Relaxed point defects in GaAs (F-43m)

Each is one defect in a periodic cell, named by the atoms that it adds and removes. Nearby atoms may have rearranged, and its site needn't be the most stable one. Unless it was free, the lattice is the bulk crystal's, which may come from another functional.

Pd in place of one Ga atom (As27Ga26Pd, charge -2, atomic moments summing to 0.7 μB), relaxed in r2SCAN:
54
Lattice="-8.4997 0 8.4997 0 8.4997 8.4997 -8.4997 8.4997 0" pbc="T T T"
Ga -11.301 8.469 2.831
As -4.246 4.255 4.252
As -7.072 7.082 4.26
As -9.919 9.928 4.261
Ga -5.653 5.675 5.686
Ga -8.495 8.505 5.668
Ga -11.336 11.337 5.686
As -7.087 4.242 7.081
As -9.92 7.084 7.088
As -4.215 7.1 7.089
As -12.776 9.914 7.088
As -7.07 9.927 7.089
As -9.904 12.77 7.084
Pd -8.491 0.008 8.485
Ga -8.5 5.658 8.506
Ga -11.352 8.501 8.506
Ga -5.641 8.51 8.508
Ga -14.217 11.299 8.537
Ga -8.491 11.352 8.508
Ga -11.274 14.215 8.538
As -9.913 4.239 9.924
As -12.776 7.088 9.92
As -7.077 7.09 9.918
As -15.644 9.881 9.944
As -9.915 9.92 9.917
As -4.214 9.922 9.919
As -12.745 12.756 9.904
As -7.075 12.773 9.923
As -9.843 15.633 9.94
Ga -11.326 5.683 11.323
Ga -14.188 8.541 11.332
Ga -8.495 8.507 11.349
Ga -16.965 11.33 11.343
Ga -11.337 11.344 11.339
Ga -5.664 11.327 11.322
Ga -14.155 14.167 11.34
Ga -8.525 14.182 11.339
As -12.742 9.921 12.748
As -15.573 12.76 12.749
As -9.916 12.752 12.748
As -12.748 15.589 12.747
As -9.912 7.089 12.766
As -7.078 9.924 12.767
Ga -11.299 8.571 14.181
Ga -8.556 11.323 14.175
Ga -14.143 11.356 14.165
Ga -16.936 14.186 14.174
Ga -11.347 14.155 14.164
Ga -14.19 16.94 14.18
As -9.885 9.916 15.605
As -12.744 12.755 15.604
As -15.605 15.593 15.604
Ga -11.298 11.319 16.939
Ga -14.19 14.191 16.938

Pd in place of one Ga atom (As27Ga26Pd, atomic moments summing to 0.7 μB), relaxed in r2SCAN:
54
Lattice="-8.4997 0 8.4997 0 8.4997 8.4997 -8.4997 8.4997 0" pbc="T T T"
Ga -2.809 0.02 2.809
Ga -8.482 5.663 2.82
Ga -5.668 2.821 2.869
Ga -2.822 5.69 2.868
As -4.245 4.255 4.271
As -7.078 7.084 4.255
As -9.912 9.928 4.255
Ga -11.334 5.674 5.66
Ga -5.66 5.678 5.671
Ga -8.495 8.506 5.663
Ga -11.33 11.332 5.672
As -7.1 4.273 7.085
As -9.917 7.091 7.081
As -4.245 7.108 7.091
As -12.745 9.903 7.092
As -7.073 9.92 7.081
As -9.89 12.739 7.084
Ga -5.696 2.82 8.456
Ga -11.361 2.885 8.495
Ga -8.507 5.685 8.514
Ga -2.795 5.69 8.455
Ga -11.328 8.495 8.514
Ga -5.66 8.517 8.514
Ga -8.482 11.327 8.514
As -9.93 4.278 9.931
As -12.74 7.073 9.928
As -7.084 7.101 9.927
As -15.643 9.888 9.912
As -9.905 9.912 9.927
As -4.249 9.939 9.928
As -7.059 12.734 9.932
As -12.745 12.756 9.904
As -9.849 15.62 9.913
Ga -8.507 2.848 11.319
Ga -5.659 5.676 11.322
Ga -14.181 8.493 11.308
Ga -11.332 11.336 11.322
Ga -8.494 8.507 11.361
As -12.749 9.925 12.739
As -15.564 12.748 12.737
As -9.926 12.763 12.737
As -12.742 15.588 12.74
As -9.897 7.096 12.799
As -7.093 9.915 12.8
Ga -11.314 8.544 14.192
Ga -14.156 11.338 14.16
Ga -8.54 11.348 14.182
Ga -16.949 14.163 14.181
Ga -14.177 16.968 14.193
As -12.745 12.756 15.571
As -9.947 9.988 15.665
As -15.544 15.523 15.666
Pd -8.497 8.504 16.92
Ga -14.129 14.127 16.995

Cr in place of one Ga atom (As27CrGa26, charge +3), loosely relaxed in r2SCAN:
54
Lattice="-8.4997 0 8.4997 0 8.4997 8.4997 -8.4997 8.4997 0" pbc="T T T"
Ga -2.848 2.847 0.01
Ga -5.652 5.651 0.009
Cr -8.499 8.499 0.047
Ga -2.856 0.047 2.848
Ga -5.659 2.849 2.821
Ga -0.036 2.85 2.844
Ga -8.462 5.652 2.845
Ga -2.841 5.654 2.819
Ga -5.643 8.455 2.845
As -4.248 4.251 4.248
As -7.087 7.089 4.279
As -9.912 9.915 4.28
Ga -5.648 0.057 5.632
Ga -8.449 2.857 5.63
Ga -2.839 2.851 5.649
Ga -0.049 5.646 5.633
Ga -5.656 5.655 5.646
Ga -2.849 8.446 5.633
Ga -11.318 5.683 5.663
Ga -8.499 8.501 5.677
Ga -5.682 11.317 5.663
As -7.084 4.262 7.102
As -9.912 7.086 7.095
As -4.265 7.087 7.101
As -12.733 9.917 7.1
As -7.087 9.915 7.097
As -9.912 12.741 7.105
Ga -5.644 2.854 8.466
Ga -8.497 5.683 8.492
Ga -2.853 5.65 8.467
Ga -11.316 8.503 8.49
Ga -5.682 8.5 8.493
Ga -8.5 11.319 8.494
As -9.908 4.261 9.913
As -12.733 7.086 9.914
As -7.08 7.082 9.924
As -15.61 9.867 9.878
As -9.919 9.919 9.924
As -4.266 9.915 9.916
As -7.09 12.741 9.915
As -12.749 12.751 9.939
As -9.889 15.634 9.883
Ga -5.672 5.676 11.325
Ga -8.5 8.5 11.302
Ga -11.327 11.325 11.325
As -9.909 7.087 12.725
As -7.09 9.914 12.723
As -12.745 9.927 12.766
As -9.934 12.746 12.761
As -15.566 12.755 12.762
As -12.754 15.573 12.766
As -12.749 12.75 15.549
As -9.829 9.815 15.665
As -15.664 15.688 15.664

Cr in place of one Ga atom (As27CrGa26, charge +1, atomic moments summing to 2 μB), relaxed in r2SCAN:
54
Lattice="-8.4997 0 8.4997 0 8.4997 8.4997 -8.4997 8.4997 0" pbc="T T T"
Cr -8.501 8.504 0.094
Ga -2.858 0.03 2.844
Ga -5.662 2.844 2.825
Ga -0.016 2.857 2.843
Ga -8.482 5.644 2.843
Ga -2.836 5.657 2.825
Ga -5.639 8.471 2.844
As -4.249 4.251 4.245
As -7.088 7.087 4.252
As -9.91 9.914 4.252
Ga -2.829 2.839 5.648
Ga -5.669 5.663 5.648
Ga -5.666 0.04 5.661
Ga -8.474 2.83 5.662
Ga -11.326 5.674 5.671
Ga -0.024 5.673 5.664
Ga -8.499 8.501 5.671
Ga -2.834 8.462 5.66
Ga -5.672 11.328 5.671
As -7.084 4.262 7.082
As -9.913 7.086 7.083
As -4.268 7.081 7.081
As -12.729 9.92 7.081
As -7.085 9.915 7.083
As -9.914 12.74 7.082
Ga -5.639 2.858 8.456
Ga -2.859 5.643 8.457
Ga -14.165 5.671 8.496
Ga -8.5 5.675 8.499
Ga -11.321 8.501 8.499
Ga -5.676 8.5 8.499
Ga -8.499 11.327 8.499
Ga -2.833 11.331 8.497
As -9.915 4.254 9.907
As -12.735 7.081 9.907
As -7.086 7.086 9.914
As -15.552 9.937 9.921
As -9.912 9.916 9.915
As -4.262 9.92 9.908
As -7.083 12.747 9.907
As -12.749 12.751 9.94
As -9.945 15.564 9.92
Ga -5.676 5.679 11.333
Ga -8.499 8.501 11.325
Ga -11.323 11.323 11.332
As -9.915 7.08 12.735
As -7.083 9.921 12.735
As -12.739 9.924 12.765
As -9.925 12.741 12.764
As -15.574 12.76 12.764
As -12.76 15.578 12.766
As -9.872 9.862 15.609
As -12.749 12.751 15.567
As -15.628 15.641 15.612

Cr in place of one Ga atom (As27CrGa26, charge -1, atomic moments summing to 3.2 μB), relaxed in r2SCAN:
54
Lattice="-8.4997 0 8.4997 0 8.4997 8.4997 -8.4997 8.4997 0" pbc="T T T"
Cr -8.505 8.506 0.023
Ga -11.327 8.487 2.843
Ga -5.671 8.514 2.843
As -4.249 4.251 4.25
As -7.079 7.078 4.261
As -9.919 9.924 4.26
Ga -5.66 5.667 5.677
Ga -8.499 8.501 5.669
Ga -11.338 11.335 5.677
As -7.09 4.241 7.078
As -9.921 7.082 7.085
As -4.231 7.092 7.082
As -12.767 9.91 7.082
As -7.077 9.92 7.085
As -9.907 12.76 7.077
Ga -8.503 5.659 8.501
Ga -11.347 8.497 8.502
Ga -5.651 8.505 8.502
Ga -14.199 11.308 8.51
Ga -8.495 11.343 8.502
Ga -11.299 14.192 8.51
As -9.919 4.241 9.917
As -12.768 7.081 9.915
As -7.082 7.085 9.91
As -9.917 9.916 9.911
As -4.23 9.92 9.915
As -12.749 12.751 9.9
As -7.078 12.76 9.917
As -15.606 9.907 9.965
As -9.891 15.592 9.965
Ga -11.334 5.671 11.323
Ga -5.661 5.666 11.329
Ga -8.499 8.501 11.334
Ga -16.986 11.342 11.348
Ga -11.337 11.336 11.328
Ga -5.663 11.33 11.323
Ga -8.511 14.158 11.348
As -9.917 7.082 12.748
As -12.744 9.92 12.748
As -7.081 9.918 12.748
As -9.925 12.746 12.749
As -15.573 12.756 12.749
As -12.754 15.582 12.749
Ga -11.317 8.533 14.161
Ga -14.155 11.342 14.164
Ga -8.529 11.329 14.152
Ga -16.967 14.174 14.155
Ga -11.342 14.16 14.164
Ga -14.182 16.967 14.163
As -9.908 9.926 15.567
As -12.749 12.751 15.588
As -15.594 15.58 15.573
Ga -11.316 11.325 16.955
Ga -14.183 14.177 16.955

Cr in place of one Ga atom (As27CrGa26, charge -3, atomic moments summing to 2.1 μB), relaxed in r2SCAN:
54
Lattice="-8.4997 0 8.4997 0 8.4997 8.4997 -8.4997 8.4997 0" pbc="T T T"
Ga -8.5 5.696 2.863
Ga -11.275 8.477 2.854
Ga -5.722 8.523 2.854
Ga -8.494 11.304 2.863
As -4.249 4.25 4.247
As -7.059 7.063 4.299
As -9.937 9.938 4.298
Ga -5.643 5.653 5.724
Ga -8.498 8.501 5.674
Ga -11.354 11.347 5.723
As -7.089 4.22 7.091
As -9.928 7.082 7.093
As -4.198 7.081 7.097
As -12.799 9.92 7.097
As -7.069 9.92 7.094
As -9.908 12.78 7.091
Ga -8.502 5.651 8.501
Ga -11.366 8.504 8.499
Ga -5.632 8.497 8.5
Ga -8.495 11.35 8.502
Ga -14.273 11.249 8.605
Ga -11.225 14.251 8.604
As -12.749 12.75 9.823
As -9.918 4.229 9.921
As -12.789 7.094 9.921
As -7.071 7.079 9.906
As -9.928 9.922 9.906
As -4.208 9.907 9.92
As -7.078 12.771 9.922
As -15.742 9.791 9.955
As -9.755 15.708 9.955
Ga -11.337 5.679 11.322
Ga -8.5 8.5 11.33
Ga -5.659 11.32 11.323
Ga -11.364 11.365 11.31
Ga -14.133 14.136 11.31
As -9.919 7.085 12.745
As -12.754 9.93 12.717
As -7.08 9.915 12.744
As -15.564 12.745 12.719
As -9.933 12.759 12.716
As -12.745 15.572 12.719
Ga -8.532 11.354 14.141
Ga -16.963 14.149 14.146
Ga -11.34 8.543 14.154
Ga -14.152 11.344 14.159
Ga -11.345 14.157 14.158
Ga -14.16 16.957 14.157
As -9.928 9.953 15.53
As -15.578 15.556 15.539
As -12.75 12.752 15.593
Cr -8.508 8.509 16.911
Ga -11.313 11.32 16.957
Ga -14.188 14.184 16.957

Cr in place of one Ga atom (As27CrGa26, charge -2, atomic moments summing to 3.8 μB), relaxed in r2SCAN:
54
Lattice="-8.4997 0 8.4997 0 8.4997 8.4997 -8.4997 8.4997 0" pbc="T T T"
Cr -8.503 8.505 0.066
As -4.249 4.251 4.237
As -7.086 7.09 4.22
As -9.912 9.912 4.22
Ga -8.499 8.5 5.649
Ga -5.676 5.677 5.652
Ga -11.322 11.325 5.652
As -7.073 4.24 7.079
As -9.916 7.082 7.081
As -4.241 7.074 7.077
As -12.758 9.927 7.077
As -7.082 9.919 7.08
As -9.925 12.762 7.078
Ga -8.495 5.654 8.497
Ga -11.345 8.505 8.497
Ga -5.654 8.497 8.497
Ga -14.161 11.338 8.54
Ga -8.503 11.347 8.497
Ga -11.336 14.164 8.539
As -9.908 4.23 9.911
As -12.765 7.09 9.913
As -7.082 7.083 9.92
As -15.557 9.94 9.916
As -9.917 9.919 9.92
As -4.233 9.911 9.913
As -12.749 12.751 9.932
As -7.09 12.771 9.911
As -9.94 15.56 9.916
Ga -11.325 5.672 11.31
Ga -14.173 8.555 11.32
Ga -16.945 11.322 11.319
Ga -5.673 11.33 11.31
Ga -8.552 14.179 11.319
Ga -11.324 16.946 11.32
Ga -8.499 8.501 11.35
Ga -11.333 11.337 11.354
Ga -14.165 14.165 11.354
As -9.921 7.078 12.76
As -12.737 9.912 12.763
As -7.077 9.923 12.76
As -9.909 12.74 12.762
As -15.589 12.761 12.763
As -12.761 15.59 12.764
Ga -11.313 8.54 14.187
Ga -14.152 11.349 14.162
Ga -8.539 11.315 14.188
Ga -16.957 14.188 14.189
Ga -11.346 14.152 14.162
Ga -14.186 16.96 14.188
As -9.894 9.894 15.588
As -12.749 12.751 15.599
As -15.607 15.61 15.594
Ga -11.307 11.307 16.944
Ga -14.192 14.195 16.944

Cr in place of one Ga atom (As27CrGa26, atomic moments summing to 2.6 μB), relaxed in r2SCAN:
54
Lattice="-8.4997 0 8.4997 0 8.4997 8.4997 -8.4997 8.4997 0" pbc="T T T"
Ga -2.873 2.877 0.003
Ga -5.627 5.627 0.003
Ga -5.676 2.825 2.854
Ga -2.822 5.676 2.855
As -7.086 7.083 4.234
As -9.911 9.918 4.233
As -4.249 4.25 4.254
Ga -8.519 2.842 5.683
Ga -2.826 2.828 5.653
Ga -11.331 5.673 5.661
Ga -5.67 5.672 5.654
Ga -14.167 8.487 5.688
Ga -8.499 8.5 5.653
Ga -2.832 8.514 5.687
Ga -5.668 11.33 5.661
Ga -8.479 14.161 5.685
As -7.087 4.264 7.082
As -9.913 7.088 7.076
As -4.261 7.089 7.082
As -12.736 9.913 7.082
As -7.085 9.913 7.077
As -9.91 12.737 7.081
Ga -5.662 2.839 8.472
Ga -8.503 5.676 8.503
Ga -2.835 5.662 8.472
Ga -11.325 8.496 8.504
Ga -5.673 8.505 8.503
Ga -8.494 11.325 8.503
As -9.925 4.265 9.919
As -12.733 7.072 9.92
As -7.088 7.091 9.923
As -15.587 9.908 9.894
As -9.91 9.912 9.923
As -4.265 9.929 9.919
As -7.074 12.736 9.92
As -12.749 12.751 9.919
As -9.909 15.591 9.895
Ga -8.496 2.843 11.314
Ga -5.668 5.672 11.332
Ga -14.161 8.493 11.315
Ga -2.836 8.508 11.314
Ga -11.331 11.329 11.332
Ga -8.501 14.158 11.316
Ga -8.499 8.501 11.351
As -12.749 9.918 12.748
As -15.577 12.749 12.747
As -9.922 12.752 12.747
As -12.75 15.584 12.748
As -9.906 7.09 12.782
As -7.092 9.912 12.782
As -9.956 9.965 15.641
As -12.75 12.752 15.561
As -15.545 15.54 15.645
Cr -8.503 8.504 16.956
